Relaxed structures: Pm-3m ThRh3(110) on Pbca PdS2(001)

4 cells of ThRh3(110) on 3 of PdS2(001), with [1-10] along [010]; the film is strained by +0.4% and −4.0% in the plane and +1.7% along its normal. The learned potential PET-MAD placed the film on the substrate, for up to three pairs of terminations. DFT then relaxed up to 6 Å on each side of the interface, with the rest of the substrate held and the rest of the film rigid, and the same atoms of each slab alone.

The strained slab of Pm-3m ThRh3(110) alone (48 Rh and 16 Th atoms), relaxed in r2SCAN+rVV10:
64
Lattice="0 5.5589 0 -16.4398 0 0 0 0 23.04" pbc="T T F"
Rh -16.292 0.672 6.534
Rh -12.182 0.672 6.533
Rh -8.072 0.671 6.533
Rh -3.962 0.672 6.534
Rh -16.292 3.587 6.532
Rh -12.182 3.587 6.533
Rh -8.072 3.587 6.533
Rh -3.962 3.587 6.533
Th -14.237 2.13 7.526
Th -10.127 2.13 7.526
Th -6.017 2.13 7.526
Th -1.907 2.13 7.527
Rh -14.237 4.91 7.812
Rh -10.127 4.91 7.812
Rh -6.017 4.91 7.812
Rh -1.907 4.91 7.812
Rh -16.292 0.776 9.209
Rh -12.182 0.777 9.209
Rh -8.072 0.777 9.209
Rh -3.962 0.776 9.209
Rh -16.292 3.483 9.209
Rh -12.181 3.484 9.209
Rh -8.072 3.484 9.209
Rh -3.961 3.483 9.209
Rh -14.237 2.13 10.626
Rh -10.127 2.13 10.626
Rh -6.017 2.13 10.626
Rh -1.907 2.13 10.627
Th -14.236 4.909 10.661
Th -10.127 4.909 10.661
Th -6.017 4.909 10.661
Th -1.907 4.909 10.661
Rh -16.292 0.741 12.094
Rh -12.182 0.741 12.094
Rh -8.072 0.741 12.094
Rh -3.962 0.741 12.094
Rh -16.292 3.519 12.093
Rh -12.182 3.519 12.093
Rh -8.072 3.519 12.093
Rh -3.962 3.519 12.093
Th -14.238 2.133 13.58
Th -10.128 2.133 13.58
Th -6.018 2.133 13.58
Th -1.908 2.133 13.58
Rh -14.237 4.912 13.596
Rh -10.127 4.912 13.596
Rh -6.017 4.912 13.596
Rh -1.907 4.912 13.596
Rh -16.291 0.722 15.088
Rh -12.181 0.722 15.088
Rh -8.072 0.722 15.088
Rh -3.962 0.722 15.088
Rh -16.29 3.535 15.091
Rh -12.18 3.535 15.091
Rh -8.07 3.535 15.091
Rh -3.96 3.535 15.091
Rh -14.235 2.128 16.395
Rh -10.125 2.128 16.395
Rh -6.015 2.128 16.395
Rh -1.905 2.128 16.395
Th -14.233 4.914 16.47
Th -10.123 4.914 16.47
Th -6.013 4.914 16.47
Th -1.903 4.914 16.47

The interface (36 Pd, 48 Rh, 72 S and 16 Th atoms), relaxed in r2SCAN+rVV10:
172
Lattice="0 5.5589 0 -16.4398 0 0 0 0 46.08" pbc="T T F"
S -13.127 2.149 6.71
S -7.647 2.149 6.71
S -2.167 2.149 6.71
S -11.53 4.926 6.71
S -6.05 4.926 6.71
S -0.57 4.926 6.71
Pd -10.967 2.764 7.359
Pd -5.487 2.764 7.359
Pd -0.007 2.764 7.359
Pd -13.691 5.544 7.355
Pd -8.211 5.544 7.355
Pd -2.731 5.544 7.355
S -15.861 0.596 7.942
S -10.381 0.596 7.942
S -4.901 0.596 7.942
S -14.276 3.379 7.941
S -8.796 3.379 7.941
S -3.316 3.379 7.941
S -13.123 0.614 10.452
S -7.643 0.614 10.452
S -2.163 0.614 10.452
S -11.536 3.392 10.452
S -6.056 3.392 10.452
S -0.577 3.392 10.452
Pd -10.96 0 11.059
Pd -5.48 0 11.059
Pd 0 0 11.059
Pd -13.7 2.779 11.059
Pd -8.22 2.779 11.059
Pd -2.74 2.779 11.059
S -15.866 2.168 11.676
S -10.386 2.168 11.676
S -4.906 2.168 11.676
S -14.274 4.947 11.676
S -8.794 4.947 11.676
S -3.314 4.947 11.676
S -13.126 2.168 14.213
S -7.646 2.168 14.213
S -2.166 2.168 14.213
S -11.534 4.947 14.213
S -6.054 4.947 14.213
S -0.574 4.947 14.213
Pd -13.7 0 14.83
Pd -8.22 0 14.83
Pd -2.74 0 14.83
Pd -10.96 2.779 14.83
Pd -5.48 2.779 14.83
Pd 0 2.779 14.83
S -15.866 0.612 15.447
S -10.386 0.612 15.447
S -4.906 0.612 15.447
S -14.274 3.391 15.447
S -8.794 3.391 15.447
S -3.314 3.391 15.447
S -13.126 0.612 17.985
S -7.646 0.612 17.985
S -2.166 0.612 17.985
S -11.534 3.391 17.985
S -6.054 3.391 17.985
S -0.574 3.391 17.985
Pd -10.96 0 18.602
Pd -5.48 0 18.602
Pd 0 0 18.602
Pd -13.7 2.779 18.602
Pd -8.22 2.779 18.602
Pd -2.74 2.779 18.602
S -15.866 2.168 19.218
S -10.386 2.168 19.218
S -4.906 2.168 19.218
S -14.274 4.947 19.218
S -8.794 4.947 19.218
S -3.314 4.947 19.218
S -13.126 2.168 21.756
S -7.646 2.168 21.756
S -2.166 2.168 21.756
S -11.534 4.947 21.756
S -6.054 4.947 21.756
S -0.574 4.947 21.756
Pd -2.722 0.011 22.414
Pd -16.434 2.781 22.389
Pd -10.963 2.772 22.391
Pd -5.501 2.792 22.403
Pd -13.702 5.55 22.354
Pd -8.225 5.558 22.412
S -15.845 0.603 22.99
S -4.916 0.613 22.966
S -14.264 3.39 23.023
S -8.803 3.374 23.017
S -3.309 3.387 22.964
S -10.406 0.603 23.051
S -2.405 0.4 25.055
S -5.631 3.131 25.152
S -7.203 0.29 25.306
S -0.987 3.172 25.267
Pd -7.716 2.454 25.929
Pd -0.32 5.267 25.864
S -11.658 3.407 26.046
Pd -5.231 5.122 26.241
Pd -10.737 5.508 26.239
S -12.917 0.656 26.328
S -16.078 1.904 26.283
Pd -2.885 2.292 26.383
Pd -13.848 2.769 26.542
S -8.481 4.58 26.469
S -9.482 1.719 27.218
S -15.08 4.608 27.366
S -4.896 1.464 27.523
S -3.299 4.338 27.477
Rh -0.946 1.272 28.02
Rh -13.542 0.27 28.511
Rh -9.176 5.406 28.505
Th -11.44 2.732 28.942
Rh -4.798 5.171 29
Th -7.201 2.492 29.211
Rh -2.107 5.019 29.284
Th -15.39 2.479 29.472
Rh -15.932 5.22 29.528
Th -3.169 2.305 29.619
Rh -11.372 5.428 29.751
Rh -7.168 5.235 29.896
Rh -9.338 3.845 30.817
Rh -13.417 3.985 30.827
Rh -9.312 1.156 30.901
Rh -13.318 1.235 31.013
Rh -5.284 1.083 31.15
Rh -1.032 1.096 31.149
Rh -5.277 3.753 31.137
Rh -1.041 3.749 31.229
Rh -11.317 2.53 32.315
Rh -7.354 2.473 32.39
Th -3.157 5.229 32.45
Rh -15.356 2.505 32.47
Rh -3.171 2.451 32.504
Th -15.406 5.283 32.522
Th -11.344 5.277 32.547
Th -7.325 5.247 32.63
Rh -13.416 1.079 33.99
Rh -9.306 1.079 33.99
Rh -5.196 1.079 33.99
Rh -1.086 1.079 33.99
Rh -13.416 3.858 33.99
Rh -9.306 3.858 33.99
Rh -5.196 3.858 33.99
Rh -1.086 3.858 33.99
Th -15.468 2.463 35.414
Th -11.358 2.463 35.414
Th -7.248 2.463 35.414
Th -3.139 2.463 35.414
Rh -15.473 5.252 35.487
Rh -11.363 5.252 35.487
Rh -7.253 5.252 35.487
Rh -3.143 5.252 35.487
Rh -13.416 3.94 36.81
Rh -9.306 3.94 36.81
Rh -5.197 3.94 36.81
Rh -1.087 3.94 36.81
Rh -13.416 1.088 36.95
Rh -9.306 1.088 36.95
Rh -5.196 1.088 36.95
Rh -1.086 1.088 36.95
Rh -15.472 2.571 38.231
Rh -11.362 2.571 38.231
Rh -7.252 2.571 38.231
Rh -3.142 2.571 38.231
Th -15.466 5.44 38.57
Th -11.356 5.44 38.57
Th -7.246 5.44 38.57
Th -3.136 5.44 38.57
Rh -13.416 3.672 39.398
Rh -9.306 3.672 39.398
Rh -5.196 3.672 39.398
Rh -1.086 3.672 39.398

The strained slab of Pm-3m ThRh3(110) alone (48 Rh and 16 Th atoms), relaxed in r2SCAN+rVV10:
64
Lattice="0 5.5589 0 -16.4398 0 0 0 0 24" pbc="T T F"
Rh -1.098 1.091 6.5
Rh -1.091 3.957 6.487
Rh -13.021 0.329 6.934
Rh -5.812 0.035 7.161
Rh -8.177 4.702 7.349
Th -11.436 2.291 7.429
Th -15.395 2.536 7.458
Th -3.17 2.489 7.461
Rh -10.798 4.784 7.536
Th -7.176 2.312 7.557
Rh -15.466 5.32 7.724
Rh -3.178 5.284 7.731
Rh -13.367 3.887 8.947
Rh -9.294 0.92 9.046
Rh -1.06 1.089 9.134
Rh -5.112 3.834 9.073
Rh -1.06 3.798 9.14
Rh -5.067 1.147 9.266
Rh -13.492 1.162 9.259
Rh -9.31 3.546 9.322
Rh -11.393 2.389 10.524
Rh -7.189 2.392 10.539
Th -11.363 5.181 10.55
Th -7.216 5.173 10.511
Rh -15.476 2.433 10.553
Rh -3.07 2.43 10.557
Th -15.461 5.184 10.612
Th -3.072 5.194 10.631
Rh -13.387 1.003 12.057
Rh -9.277 1.003 12.057
Rh -5.167 1.003 12.057
Rh -1.057 1.003 12.057
Rh -13.387 3.783 12.057
Rh -9.277 3.783 12.057
Rh -5.167 3.783 12.057
Rh -1.057 3.783 12.057
Th -15.44 2.388 13.48
Th -11.33 2.388 13.48
Th -7.22 2.388 13.48
Th -3.11 2.388 13.48
Rh -15.444 5.177 13.553
Rh -11.334 5.177 13.553
Rh -7.224 5.177 13.553
Rh -3.114 5.177 13.553
Rh -13.388 3.865 14.876
Rh -9.278 3.865 14.876
Rh -5.168 3.865 14.876
Rh -1.058 3.865 14.876
Rh -13.388 1.013 15.017
Rh -9.278 1.013 15.017
Rh -5.168 1.013 15.017
Rh -1.058 1.013 15.017
Rh -15.444 2.496 16.298
Rh -11.334 2.496 16.298
Rh -7.224 2.496 16.298
Rh -3.114 2.496 16.298
Th -15.438 5.365 16.636
Th -11.328 5.365 16.636
Th -7.218 5.365 16.636
Th -3.108 5.365 16.636
Rh -13.388 3.597 17.464
Rh -9.278 3.597 17.464
Rh -5.168 3.597 17.464
Rh -1.058 3.597 17.464
